Relaxed structures: amorphous Al0.5La0.5O1.09N0.27 on 4H-SiC

The learned potential PET-MAD made the insulator by melting and quenching. DFT then relaxed each cell, the stacks only partly.

A periodic stack with two interfaces, and hydrogen caps where the channel is cut (Al21C120H24La21N14O54Si120), relaxed in r2SCAN:
374
Lattice="9.2284 5.328 0 -9.2284 5.328 0 0 0 46.1987" pbc="T T T"
Si -1.542 2.653 0.012
Si -3.048 5.32 0.011
Si 6.16 5.328 0.028
Si -1.498 8.042 0.042
Si 4.608 2.676 0.414
C 0.014 1.781 0.618
C 3.064 1.785 0.632
C -1.528 4.437 0.628
C -4.613 4.461 0.561
C 1.532 4.465 0.598
C 4.599 4.459 0.631
C -3.058 7.113 0.642
C 0.026 7.115 0.613
C 3.097 7.106 0.63
C 1.521 9.754 0.569
C -3.076 1.776 0.663
C 7.693 4.456 0.656
Si -3.073 1.778 2.518
Si 0.001 1.775 2.494
Si 3.067 1.77 2.546
Si -4.617 4.437 2.478
Si -1.536 4.432 2.507
Si 1.53 4.448 2.495
Si 7.704 4.448 2.516
Si 0.015 7.11 2.496
Si 3.075 7.106 2.5
Si 1.533 9.759 2.466
Si 4.609 4.453 2.556
Si -3.068 7.1 2.563
C -1.538 0.888 3.142
C 1.538 0.888 3.142
C -6.152 3.552 3.142
C -3.076 3.552 3.142
C 0 3.552 3.142
C 3.076 3.552 3.142
C 6.152 3.552 3.142
C -4.614 6.216 3.142
C -1.538 6.216 3.142
C 1.538 6.216 3.142
C 4.614 6.216 3.142
C 0 8.88 3.142
Si -1.538 0.888 5.036
Si 1.538 0.888 5.036
Si -6.152 3.552 5.036
Si -3.076 3.552 5.036
Si 0 3.552 5.036
Si 3.076 3.552 5.036
Si 6.152 3.552 5.036
Si -4.614 6.216 5.036
Si -1.538 6.216 5.036
Si 1.538 6.216 5.036
Si 4.614 6.216 5.036
Si 0 8.88 5.036
C -3.076 1.776 5.666
C 0 1.776 5.666
C 3.076 1.776 5.666
C -7.69 4.44 5.666
C -4.614 4.44 5.666
C -1.538 4.44 5.666
C 1.538 4.44 5.666
C 4.614 4.44 5.666
C 7.69 4.44 5.666
C -3.076 7.104 5.666
C 0 7.104 5.666
C 3.076 7.104 5.666
Si -3.076 1.776 7.554
Si 0 1.776 7.554
Si 3.076 1.776 7.554
Si -7.69 4.44 7.554
Si -4.614 4.44 7.554
Si -1.538 4.44 7.554
Si 1.538 4.44 7.554
Si 4.614 4.44 7.554
Si 7.69 4.44 7.554
Si -3.076 7.104 7.554
Si 0 7.104 7.554
Si 3.076 7.104 7.554
C 0 0 8.178
C -4.614 2.664 8.178
C -1.538 2.664 8.178
C 1.538 2.664 8.178
C 4.614 2.664 8.178
C -6.152 5.328 8.178
C -3.076 5.328 8.178
C 0 5.328 8.178
C 3.076 5.328 8.178
C 6.152 5.328 8.178
C -1.538 7.992 8.178
C 1.538 7.992 8.178
Si 0 0 10.071
Si -4.614 2.664 10.071
Si -1.538 2.664 10.071
Si 1.538 2.664 10.071
Si 4.614 2.664 10.071
Si -6.152 5.328 10.071
Si -3.076 5.328 10.071
Si 0 5.328 10.071
Si 3.076 5.328 10.071
Si 6.152 5.328 10.071
Si -1.538 7.992 10.071
Si 1.538 7.992 10.071
C -3.076 1.776 10.702
C 0 1.776 10.702
C 3.076 1.776 10.702
C -7.69 4.44 10.702
C -4.614 4.44 10.702
C -1.538 4.44 10.702
C 1.538 4.44 10.702
C 4.614 4.44 10.702
C 7.69 4.44 10.702
C -3.076 7.104 10.702
C 0 7.104 10.702
C 3.076 7.104 10.702
H -3.076 1.776 11.772
H 0 1.776 11.772
H 3.076 1.776 11.772
H -7.69 4.44 11.772
H -4.614 4.44 11.772
H -1.538 4.44 11.772
H 1.538 4.44 11.772
H 4.614 4.44 11.772
H 7.69 4.44 11.772
H -3.076 7.104 11.772
H 0 7.104 11.772
H 3.076 7.104 11.772
H -3.076 1.776 15.632
H 0 1.776 15.632
H 3.076 1.776 15.632
H -7.69 4.44 15.632
H -4.614 4.44 15.632
H -1.538 4.44 15.632
H 1.538 4.44 15.632
H 4.614 4.44 15.632
H 7.69 4.44 15.632
H -3.076 7.104 15.632
H 0 7.104 15.632
H 3.076 7.104 15.632
C -3.076 1.776 16.702
C 0 1.776 16.702
C 3.076 1.776 16.702
C -7.69 4.44 16.702
C -4.614 4.44 16.702
C -1.538 4.44 16.702
C 1.538 4.44 16.702
C 4.614 4.44 16.702
C 7.69 4.44 16.702
C -3.076 7.104 16.702
C 0 7.104 16.702
C 3.076 7.104 16.702
Si 0 0 17.333
Si -4.614 2.664 17.333
Si -1.538 2.664 17.333
Si 1.538 2.664 17.333
Si 4.614 2.664 17.333
Si -6.152 5.328 17.333
Si -3.076 5.328 17.333
Si 0 5.328 17.333
Si 3.076 5.328 17.333
Si 6.152 5.328 17.333
Si -1.538 7.992 17.333
Si 1.538 7.992 17.333
C 0 0 19.227
C -4.614 2.664 19.227
C -1.538 2.664 19.227
C 1.538 2.664 19.227
C 4.614 2.664 19.227
C -6.152 5.328 19.227
C -3.076 5.328 19.227
C 0 5.328 19.227
C 3.076 5.328 19.227
C 6.152 5.328 19.227
C -1.538 7.992 19.227
C 1.538 7.992 19.227
Si -3.076 1.776 19.85
Si 0 1.776 19.85
Si 3.076 1.776 19.85
Si -7.69 4.44 19.85
Si -4.614 4.44 19.85
Si -1.538 4.44 19.85
Si 1.538 4.44 19.85
Si 4.614 4.44 19.85
Si 7.69 4.44 19.85
Si -3.076 7.104 19.85
Si 0 7.104 19.85
Si 3.076 7.104 19.85
C -3.076 1.776 21.738
C 0 1.776 21.738
C 3.076 1.776 21.738
C -7.69 4.44 21.738
C -4.614 4.44 21.738
C -1.538 4.44 21.738
C 1.538 4.44 21.738
C 4.614 4.44 21.738
C 7.69 4.44 21.738
C -3.076 7.104 21.738
C 0 7.104 21.738
C 3.076 7.104 21.738
Si -1.538 0.888 22.369
Si 1.538 0.888 22.369
Si -6.152 3.552 22.369
Si -3.076 3.552 22.369
Si 0 3.552 22.369
Si 3.076 3.552 22.369
Si 6.152 3.552 22.369
Si -4.614 6.216 22.369
Si -1.538 6.216 22.369
Si 1.538 6.216 22.369
Si 4.614 6.216 22.369
Si 0 8.88 22.369
C -1.538 0.888 24.262
C 1.538 0.888 24.262
C -6.152 3.552 24.262
C -3.076 3.552 24.262
C 0 3.552 24.262
C 3.076 3.552 24.262
C 6.152 3.552 24.262
C -4.614 6.216 24.262
C -1.538 6.216 24.262
C 1.538 6.216 24.262
C 4.614 6.216 24.262
C 0 8.88 24.262
Si 0.001 1.772 24.893
Si 3.074 1.78 24.913
Si -7.683 4.443 24.876
Si -4.613 4.434 24.894
Si -1.535 4.426 24.893
Si 1.534 4.432 24.919
Si 4.604 4.44 24.913
Si 7.685 4.452 24.869
Si -3.084 7.097 24.864
Si 0.007 7.092 24.851
Si 3.077 7.103 24.894
Si 6.151 7.103 24.904
C 1.542 9.758 26.736
C -0.008 1.748 26.761
C -4.616 4.434 26.777
C -1.532 4.419 26.753
C 1.52 4.426 26.831
C 4.598 4.424 26.788
C -6.149 7.1 26.801
C -3.088 7.085 26.805
C 0.007 7.082 26.771
C 3.059 7.095 26.767
C 6.156 7.092 26.772
C 7.678 4.449 26.852
Si -1.538 7.976 27.059
Si 1.523 2.629 27.427
Si -9.188 5.321 27.374
Si -6.145 5.322 27.41
Si -3.065 5.273 27.383
Si 3.058 5.318 27.432
Si 1.54 7.995 27.378
Si 4.615 7.98 27.38
Si -1.537 2.641 27.459
Si 4.594 2.667 27.497
Si -0.025 5.305 27.452
Si 6.089 5.34 27.473
O -6.239 5.204 29.027
O -2.947 5.203 29.007
O 4.609 7.866 29
O 1.401 8.112 28.999
O 1.417 2.49 29.05
O -9.038 5.341 29.055
O -0.165 5.403 29.085
O 3.111 5.406 29.062
O 5.947 5.396 29.085
O -4.555 7.925 29.096
N -1.401 2.693 29.153
Al -1.472 4.397 29.8
Al 4.532 6.221 29.793
Al 1.632 9.702 29.769
Al -0.037 1.703 29.862
La -2.729 7.164 30.707
La 2.903 2.696 31.018
La -4.323 3.732 31.166
La 1.575 6.668 31.263
O 2.144 9.252 31.336
O -2.029 4.818 31.369
N 4.088 6.751 31.443
N 0.364 1.466 31.586
O -4.624 6.049 31.636
O -0.668 7.642 31.661
O 1.902 4.51 31.936
O 5.117 3.308 32.099
Al -0.923 1.756 32.812
O -2.543 2.373 32.753
Al -4.408 7.076 33.097
La 5.088 5.577 33.162
La -7.735 5.076 33.306
Al -1.041 7.474 33.38
O -2.68 6.829 33.535
N 3.032 1.993 33.612
O 0.201 6.28 34.03
La 1.635 4.041 34.195
O 2.282 8.366 34.265
N -0.413 1.15 34.443
La -2.4 4.423 34.413
N -0.491 8.856 34.448
O -4.639 5.275 34.709
N 3.523 5.064 34.752
Al 0.841 7.676 35.033
Al -5.75 6.584 35.224
Al 8.005 4.95 35.267
O -3.399 2.847 35.676
O 6.221 4.64 35.782
Al 4.435 4.203 36.048
O -7.146 5.82 35.982
Al 0.467 1.345 36.131
La -5.541 3.399 36.116
O -4.859 7.724 36.246
O 0.98 2.988 36.583
O -1.482 4.936 36.564
O 1.145 7.438 36.747
N 8.508 5.567 37.037
Al 6.819 5.057 37.476
La -2.951 6.616 37.524
O 3.684 4.534 37.633
La 0.834 5.261 37.834
La -2.553 3.155 37.886
N -4.296 4.529 37.864
O 5.711 6.305 37.993
O -2.306 8.849 38.304
La 2.738 2.276 38.363
La 0.328 9.135 38.703
Al 4.24 5.732 38.767
O 2.829 6.697 39.143
O -7.641 5.762 39.18
O -0.823 6.183 39.225
O -4.373 7.017 39.341
O 1.453 3.662 39.615
La -5.342 4.714 40.003
O 4.912 5.241 40.302
O -3.745 2.843 40.378
La -0.313 1.416 40.557
La -3.057 8.559 40.615
N -0.802 9.731 40.681
Al 2.422 7.081 40.797
O 1.926 8.729 40.804
Al -0.621 5.796 40.95
Al 5.347 6.634 41.263
O -0.73 4.059 41.384
O 1.083 6.173 41.445
O 3.978 3.145 42.005
O -4.343 5.219 41.97
La 1.866 3.932 42.11
N -1.609 6.842 42.113
O 3.669 6.863 42.109
O 1.272 1.521 42.163
N 6.915 6.653 42.16
La 0.183 8.771 42.487
La -2.672 3.723 42.575
La -4.682 6.831 43.346
Al 1.363 1.046 43.836
Al 7.436 6.209 43.813
Al -1.421 6.396 43.834
Al 3.284 7.037 43.838
N -0.146 0.11 44.372
N -6.347 5.555 44.428
O 1.566 2.7 44.549
O -0.13 5.418 44.528
O 3.09 5.42 44.531
O 1.783 7.848 44.472
O -1.646 2.536 44.591
O 6.177 5.296 44.628
O -2.865 5.506 44.568
O 4.609 7.935 44.552
O -1.501 7.965 44.621
Si -6.195 5.323 46.07
Si 9.202 5.327 46.099
Si 1.581 7.981 46.121
Si -4.585 2.664 46.185
Si 1.523 2.71 46.181
Si -0.006 5.342 46.155
Si 3.057 5.343 46.159

A periodic stack with two interfaces, and hydrogen caps where the channel is cut (Al21C120H24La21N14O54Si120), relaxed in r2SCAN:
374
Lattice="9.2284 5.328 0 -9.2284 5.328 0 0 0 45.9195" pbc="T T T"
Si -1.522 2.694 0.017
Si -6.185 5.295 0.024
Si -0.005 5.319 0.01
Si 9.215 5.331 0.024
Si -1.524 7.985 0.025
Si -4.614 2.68 0.373
C -3.068 1.778 0.609
C -0.003 1.776 0.637
C -1.539 4.444 0.647
C 1.544 4.425 0.614
C 4.598 4.436 0.617
C 7.681 4.447 0.641
C -6.145 7.089 0.588
C -3.067 7.088 0.618
C 0.018 7.099 0.603
C 3.069 7.095 0.57
C 1.51 9.749 0.634
C -4.617 4.451 0.665
Si 0.007 1.779 2.511
Si 3.076 1.779 2.483
Si -1.532 4.445 2.515
Si 1.543 4.428 2.496
Si 4.608 4.429 2.495
Si -3.073 7.101 2.494
Si 0 7.106 2.496
Si 3.067 7.098 2.534
Si -1.541 9.765 2.514
Si 1.525 9.764 2.508
Si -3.068 1.771 2.552
Si -4.613 4.451 2.561
C -1.538 0.888 3.142
C 1.538 0.888 3.142
C -6.152 3.552 3.142
C -3.076 3.552 3.142
C 0 3.552 3.142
C 3.076 3.552 3.142
C 6.152 3.552 3.142
C -4.614 6.216 3.142
C -1.538 6.216 3.142
C 1.538 6.216 3.142
C 4.614 6.216 3.142
C 0 8.88 3.142
Si -1.538 0.888 5.036
Si 1.538 0.888 5.036
Si -6.152 3.552 5.036
Si -3.076 3.552 5.036
Si 0 3.552 5.036
Si 3.076 3.552 5.036
Si 6.152 3.552 5.036
Si -4.614 6.216 5.036
Si -1.538 6.216 5.036
Si 1.538 6.216 5.036
Si 4.614 6.216 5.036
Si 0 8.88 5.036
C -3.076 1.776 5.666
C 0 1.776 5.666
C 3.076 1.776 5.666
C -7.69 4.44 5.666
C -4.614 4.44 5.666
C -1.538 4.44 5.666
C 1.538 4.44 5.666
C 4.614 4.44 5.666
C 7.69 4.44 5.666
C -3.076 7.104 5.666
C 0 7.104 5.666
C 3.076 7.104 5.666
Si -3.076 1.776 7.554
Si 0 1.776 7.554
Si 3.076 1.776 7.554
Si -7.69 4.44 7.554
Si -4.614 4.44 7.554
Si -1.538 4.44 7.554
Si 1.538 4.44 7.554
Si 4.614 4.44 7.554
Si 7.69 4.44 7.554
Si -3.076 7.104 7.554
Si 0 7.104 7.554
Si 3.076 7.104 7.554
C 0 0 8.178
C -4.614 2.664 8.178
C -1.538 2.664 8.178
C 1.538 2.664 8.178
C 4.614 2.664 8.178
C -6.152 5.328 8.178
C -3.076 5.328 8.178
C 0 5.328 8.178
C 3.076 5.328 8.178
C 6.152 5.328 8.178
C -1.538 7.992 8.178
C 1.538 7.992 8.178
Si 0 0 10.071
Si -4.614 2.664 10.071
Si -1.538 2.664 10.071
Si 1.538 2.664 10.071
Si 4.614 2.664 10.071
Si -6.152 5.328 10.071
Si -3.076 5.328 10.071
Si 0 5.328 10.071
Si 3.076 5.328 10.071
Si 6.152 5.328 10.071
Si -1.538 7.992 10.071
Si 1.538 7.992 10.071
C -3.076 1.776 10.702
C 0 1.776 10.702
C 3.076 1.776 10.702
C -7.69 4.44 10.702
C -4.614 4.44 10.702
C -1.538 4.44 10.702
C 1.538 4.44 10.702
C 4.614 4.44 10.702
C 7.69 4.44 10.702
C -3.076 7.104 10.702
C 0 7.104 10.702
C 3.076 7.104 10.702
H -3.076 1.776 11.772
H 0 1.776 11.772
H 3.076 1.776 11.772
H -7.69 4.44 11.772
H -4.614 4.44 11.772
H -1.538 4.44 11.772
H 1.538 4.44 11.772
H 4.614 4.44 11.772
H 7.69 4.44 11.772
H -3.076 7.104 11.772
H 0 7.104 11.772
H 3.076 7.104 11.772
H -3.076 1.776 15.632
H 0 1.776 15.632
H 3.076 1.776 15.632
H -7.69 4.44 15.632
H -4.614 4.44 15.632
H -1.538 4.44 15.632
H 1.538 4.44 15.632
H 4.614 4.44 15.632
H 7.69 4.44 15.632
H -3.076 7.104 15.632
H 0 7.104 15.632
H 3.076 7.104 15.632
C -3.076 1.776 16.702
C 0 1.776 16.702
C 3.076 1.776 16.702
C -7.69 4.44 16.702
C -4.614 4.44 16.702
C -1.538 4.44 16.702
C 1.538 4.44 16.702
C 4.614 4.44 16.702
C 7.69 4.44 16.702
C -3.076 7.104 16.702
C 0 7.104 16.702
C 3.076 7.104 16.702
Si 0 0 17.333
Si -4.614 2.664 17.333
Si -1.538 2.664 17.333
Si 1.538 2.664 17.333
Si 4.614 2.664 17.333
Si -6.152 5.328 17.333
Si -3.076 5.328 17.333
Si 0 5.328 17.333
Si 3.076 5.328 17.333
Si 6.152 5.328 17.333
Si -1.538 7.992 17.333
Si 1.538 7.992 17.333
C 0 0 19.227
C -4.614 2.664 19.227
C -1.538 2.664 19.227
C 1.538 2.664 19.227
C 4.614 2.664 19.227
C -6.152 5.328 19.227
C -3.076 5.328 19.227
C 0 5.328 19.227
C 3.076 5.328 19.227
C 6.152 5.328 19.227
C -1.538 7.992 19.227
C 1.538 7.992 19.227
Si -3.076 1.776 19.85
Si 0 1.776 19.85
Si 3.076 1.776 19.85
Si -7.69 4.44 19.85
Si -4.614 4.44 19.85
Si -1.538 4.44 19.85
Si 1.538 4.44 19.85
Si 4.614 4.44 19.85
Si 7.69 4.44 19.85
Si -3.076 7.104 19.85
Si 0 7.104 19.85
Si 3.076 7.104 19.85
C -3.076 1.776 21.738
C 0 1.776 21.738
C 3.076 1.776 21.738
C -7.69 4.44 21.738
C -4.614 4.44 21.738
C -1.538 4.44 21.738
C 1.538 4.44 21.738
C 4.614 4.44 21.738
C 7.69 4.44 21.738
C -3.076 7.104 21.738
C 0 7.104 21.738
C 3.076 7.104 21.738
Si -1.538 0.888 22.369
Si 1.538 0.888 22.369
Si -6.152 3.552 22.369
Si -3.076 3.552 22.369
Si 0 3.552 22.369
Si 3.076 3.552 22.369
Si 6.152 3.552 22.369
Si -4.614 6.216 22.369
Si -1.538 6.216 22.369
Si 1.538 6.216 22.369
Si 4.614 6.216 22.369
Si 0 8.88 22.369
C -1.538 0.888 24.262
C 1.538 0.888 24.262
C -6.152 3.552 24.262
C -3.076 3.552 24.262
C 0 3.552 24.262
C 3.076 3.552 24.262
C 6.152 3.552 24.262
C -4.614 6.216 24.262
C -1.538 6.216 24.262
C 1.538 6.216 24.262
C 4.614 6.216 24.262
C 0 8.88 24.262
Si -0.003 1.782 24.903
Si 3.072 1.782 24.903
Si -7.684 4.439 24.855
Si -4.615 4.441 24.886
Si -1.53 4.429 24.919
Si 1.538 4.44 24.909
Si 4.611 4.441 24.903
Si 7.68 4.443 24.866
Si -3.078 7.104 24.872
Si 0.002 7.099 24.875
Si 3.086 7.105 24.879
Si 6.149 7.095 24.928
C -7.681 4.434 26.719
C 7.673 4.44 26.73
C -0.003 1.783 26.797
C 3.059 1.793 26.797
C -1.518 4.414 26.839
C 4.603 4.436 26.792
C -4.617 4.459 26.765
C 1.542 4.453 26.807
C -3.073 7.105 26.753
C 0.009 7.101 26.767
C 3.099 7.113 26.761
C 6.139 7.076 26.842
Si -3.058 5.329 27.335
Si -1.539 7.993 27.293
Si 1.566 7.989 27.299
Si -0.002 10.648 27.273
Si 4.603 2.659 27.416
Si 3.082 5.343 27.396
Si -6.186 5.353 27.384
Si -1.558 2.608 27.522
Si -4.6 2.69 27.452
Si 1.527 2.685 27.466
Si 0.02 5.331 27.473
Si 6.143 5.283 27.485
O 0.044 10.449 28.895
O -6.177 5.335 29.026
O -3.144 5.324 28.994
O 3.061 5.553 29.042
O -4.49 7.981 29.031
O 1.56 7.987 29.004
O -1.484 8.055 28.996
O -1.608 2.424 29.137
O 1.463 2.744 29.091
O 6.168 5.019 29.109
O 0.052 5.449 29.109
N -4.718 2.856 29.178
Al -4.686 4.69 29.626
Al 0.068 8.842 29.61
Al 3.116 7.165 29.808
Al -3.174 8.735 29.88
La 0.114 1.508 30.625
La -1.529 5.865 30.713
La 1.866 4.399 30.914
La -3.117 2.562 31.249
O -4.425 4.772 31.331
N 0.125 9.125 31.321
N -0.901 3.723 31.574
N 3.102 7.028 31.608
N -2.828 8.123 31.564
O 2.338 2.437 31.922
O 7.248 5.83 32.015
La -6.931 4.096 32.089
Al -1.511 9.284 32.111
O 0.504 0.945 33.08
O 1.444 5.094 33.215
Al 2.49 6.505 33.291
La -3.801 6.282 33.419
Al 2.012 1.786 33.492
O -3.181 4.002 33.568
Al 8.104 5.948 33.62
O 1.535 7.984 33.776
La -0.707 4 33.932
O -6.242 5.639 33.863
N -1.165 9.465 33.957
N -1.369 6.418 34.248
Al -0.218 7.926 34.313
O 3.751 6.125 34.513
La 5.623 4.497 34.635
N -2.013 1.563 34.872
O 1.468 2.5 34.991
O -4.623 7.862 35.102
La -4.154 2.816 35.19
La -7.897 5.075 35.658
Al -1.012 6.458 36.093
La 2.091 4.361 36.163
N 0.167 7.916 36.198
O -0.285 4.877 36.52
O 2.912 8.622 36.52
O -4.071 4.772 36.616
Al 7.251 6.292 36.62
N 6.04 4.832 36.946
O -0.363 0.445 37.245
Al 1.643 7.635 37.263
O -2.968 2.254 37.404
O -2.157 6.857 37.379
La -4.542 7.338 37.37
O -6.536 5.766 37.522
Al -5.456 4.392 37.624
O 2.421 6.136 37.794
O 2.643 3.223 38.072
La -2.043 4.322 38.15
La -1.23 8.958 38.186
La 4.769 6.235 38.596
O 1.086 8.332 38.78
La 1.062 1.487 39.069
O -5.454 3.477 39.151
O -3.968 5.604 39.234
N -0.513 3.072 39.427
O -3.261 8.359 39.696
O 7.066 5.705 39.847
La 0.964 5.402 39.889
O -1.258 6.151 40.236
Al -2.926 6.702 40.233
Al 2.187 8.85 40.164
Al -1.656 2.027 40.55
Al -4.346 4.336 40.543
Al 6.094 4.513 40.743
O -8.144 4.836 40.676
O 4.563 5.392 40.912
N -3.146 3.036 41.024
O 1.954 7.34 41.139
O -5.771 4.123 41.565
O -3.623 5.917 41.648
O -0.576 1.685 41.91
O 1.077 4.573 41.901
O -2.276 9.129 42.06
La 3.865 7.123 42.391
La -1.755 4.58 42.542
La 0.222 9.04 42.59
La -5.611 6.511 42.822
Al -0.121 1.772 43.551
Al 6.24 3.609 43.637
Al 1.486 4.43 43.566
N 1.437 2.65 44.112
N -4.471 8.019 44.133
O 2.906 5.333 44.219
O 1.568 8.01 44.198
O -0.013 0.126 44.281
O -1.482 2.656 44.302
O -3.114 5.14 44.291
O 0.039 5.227 44.293
O 6.1 5.267 44.291
O -1.521 8.134 44.312
O -6.176 5.116 44.351
Si 1.544 2.633 45.845
Si -4.596 7.978 45.822
Si 1.525 8.005 45.817
Si -3.066 5.315 45.885
Si 3.073 5.295 45.871
Si 6.129 5.313 45.914
